Relaxed crystal structures

FeAgAl2 (Fm-3m), relaxed in r2SCAN:
{"group": "Fm-3m", "cell": {"a": 6.097}, "sites": [["Fe", "4a", 0, 0, 0], ["Ag", "4b", 0.5, 0.5, 0.5], ["Al", "8c", 0.25, 0.25, 0.25]]}

FeAgAl2 (P4/mmm), relaxed in r2SCAN:
{"group": "P4/mmm", "cell": {"a": 2.963, "c": 6.375}, "sites": [["Fe", "1a", 0, 0, 0], ["Ag", "1b", 0, 0, 0.5], ["Al", "2h", 0.5, 0.5, 0.211]]}

FeAgAl2 (P4/nmm), relaxed in r2SCAN:
{"group": "P4/nmm", "origin": 2, "cell": {"a": 2.98, "c": 12.419}, "sites": [["Al", "2c", 0.25, 0.25, 0.0673], ["Fe", "2c", 0.25, 0.25, 0.8306], ["Al", "2c", 0.25, 0.25, 0.2789], ["Ag", "2c", 0.25, 0.25, 0.5814]]}

FeAgAl2 (P4/nmm), relaxed in r2SCAN:
{"group": "P4/nmm", "origin": 2, "cell": {"a": 2.983, "c": 124.194}, "sites": [["Al", "2c", 0.25, 0.25, 0.0066], ["Fe", "2c", 0.25, 0.25, 0.9829], ["Al", "2c", 0.25, 0.25, 0.0275], ["Al", "2c", 0.25, 0.25, 0.9593], ["Fe", "2c", 0.25, 0.25, 0.0512], ["Al", "2c", 0.25, 0.25, 0.9383], ["Al", "2c", 0.25, 0.25, 0.0749], ["Fe", "2c", 0.25, 0.25, 0.9147], ["Al", "2c", 0.25, 0.25, 0.0958], ["Al", "2c", 0.25, 0.25, 0.891], ["Fe", "2c", 0.25, 0.25, 0.1195], ["Al", "2c", 0.25, 0.25, 0.8701], ["Al", "2c", 0.25, 0.25, 0.1431], ["Fe", "2c", 0.25, 0.25, 0.8464], ["Al", "2c", 0.25, 0.25, 0.1641], ["Al", "2c", 0.25, 0.25, 0.8227], ["Fe", "2c", 0.25, 0.25, 0.1877], ["Al", "2c", 0.25, 0.25, 0.8018], ["Al", "2c", 0.25, 0.25, 0.2114], ["Fe", "2c", 0.25, 0.25, 0.7781], ["Al", "2c", 0.25, 0.25, 0.2323], ["Al", "2c", 0.25, 0.25, 0.7545], ["Fe", "2c", 0.25, 0.25, 0.256], ["Al", "2c", 0.25, 0.25, 0.7335], ["Al", "2c", 0.25, 0.25, 0.2797], ["Fe", "2c", 0.25, 0.25, 0.7099], ["Al", "2c", 0.25, 0.25, 0.3006], ["Al", "2c", 0.25, 0.25, 0.686], ["Fe", "2c", 0.25, 0.25, 0.3241], ["Al", "2c", 0.25, 0.25, 0.6648], ["Ag", "2c", 0.25, 0.25, 0.3492], ["Ag", "2c", 0.25, 0.25, 0.6346], ["Ag", "2c", 0.25, 0.25, 0.3812], ["Ag", "2c", 0.25, 0.25, 0.6029], ["Ag", "2c", 0.25, 0.25, 0.4128], ["Ag", "2c", 0.25, 0.25, 0.5713], ["Ag", "2c", 0.25, 0.25, 0.4445], ["Ag", "2c", 0.25, 0.25, 0.5396], ["Ag", "2c", 0.25, 0.25, 0.4762], ["Ag", "2c", 0.25, 0.25, 0.5079]]}

FeAgAl2 (P4/mmm), relaxed in r2SCAN:
{"group": "P4/mmm", "cell": {"a": 4.171, "c": 25.494}, "sites": [["Al", "2f", 0, 0.5, 0], ["Fe", "2g", 0, 0, 0.0568], ["Fe", "2h", 0.5, 0.5, 0.0568], ["Al", "4i", 0, 0.5, 0.1049], ["Al", "2g", 0, 0, 0.1721], ["Al", "2h", 0.5, 0.5, 0.1722], ["Fe", "4i", 0, 0.5, 0.223], ["Al", "2g", 0, 0, 0.2755], ["Al", "2h", 0.5, 0.5, 0.2759], ["Ag", "4i", 0, 0.5, 0.3467], ["Al", "2g", 0, 0, 0.4242], ["Ag", "2h", 0.5, 0.5, 0.4237], ["Ag", "2e", 0, 0.5, 0.5]]}

FeAgAl2 (Pmmn), relaxed in r2SCAN:
{"group": "Pmmn", "origin": 2, "cell": {"a": 2.922, "b": 8.496, "c": 13.528}, "sites": [["Fe", "2a", 0.25, 0.25, 0.0545], ["Al", "4e", 0.25, 0.5991, 0.0565], ["Fe", "2a", 0.25, 0.25, 0.8283], ["Al", "4e", 0.25, 0.5965, 0.8357], ["Fe", "2a", 0.25, 0.25, 0.2835], ["Al", "4e", 0.25, 0.5871, 0.2825], ["Ag", "2a", 0.25, 0.25, 0.5757], ["Ag", "4e", 0.25, 0.582, 0.5796]]}

FeAgAl2 (C2/m), relaxed in r2SCAN:
{"group": "C2/m", "cell": {"a": 11.066, "b": 2.846, "c": 8.959, "beta": 124.97}, "sites": [["Fe", "4i", 0.1219, 0, 0.2138], ["Ag", "4i", 0.1255, 0, 0.7135], ["Al", "4i", 0.3691, 0, 0.5449], ["Al", "4i", 0.39, 0, 0.0345]]}

FeAgAl2 (P4/mmm), relaxed in r2SCAN:
{"group": "P4/mmm", "cell": {"a": 2.979, "c": 56.017}, "sites": [["Fe", "1a", 0, 0, 0], ["Fe", "2g", 0, 0, 0.1515], ["Fe", "2g", 0, 0, 0.3026], ["Fe", "2h", 0.5, 0.5, 0.0758], ["Fe", "2h", 0.5, 0.5, 0.2273], ["Ag", "1b", 0, 0, 0.5], ["Ag", "2g", 0, 0, 0.3585], ["Ag", "2g", 0, 0, 0.4296], ["Ag", "2h", 0.5, 0.5, 0.3944], ["Ag", "2h", 0.5, 0.5, 0.4649], ["Al", "2g", 0, 0, 0.0526], ["Al", "2g", 0, 0, 0.099], ["Al", "2g", 0, 0, 0.2041], ["Al", "2g", 0, 0, 0.2506], ["Al", "2h", 0.5, 0.5, 0.0232], ["Al", "2h", 0.5, 0.5, 0.1283], ["Al", "2h", 0.5, 0.5, 0.1747], ["Al", "2h", 0.5, 0.5, 0.2802], ["Al", "2h", 0.5, 0.5, 0.3272]]}
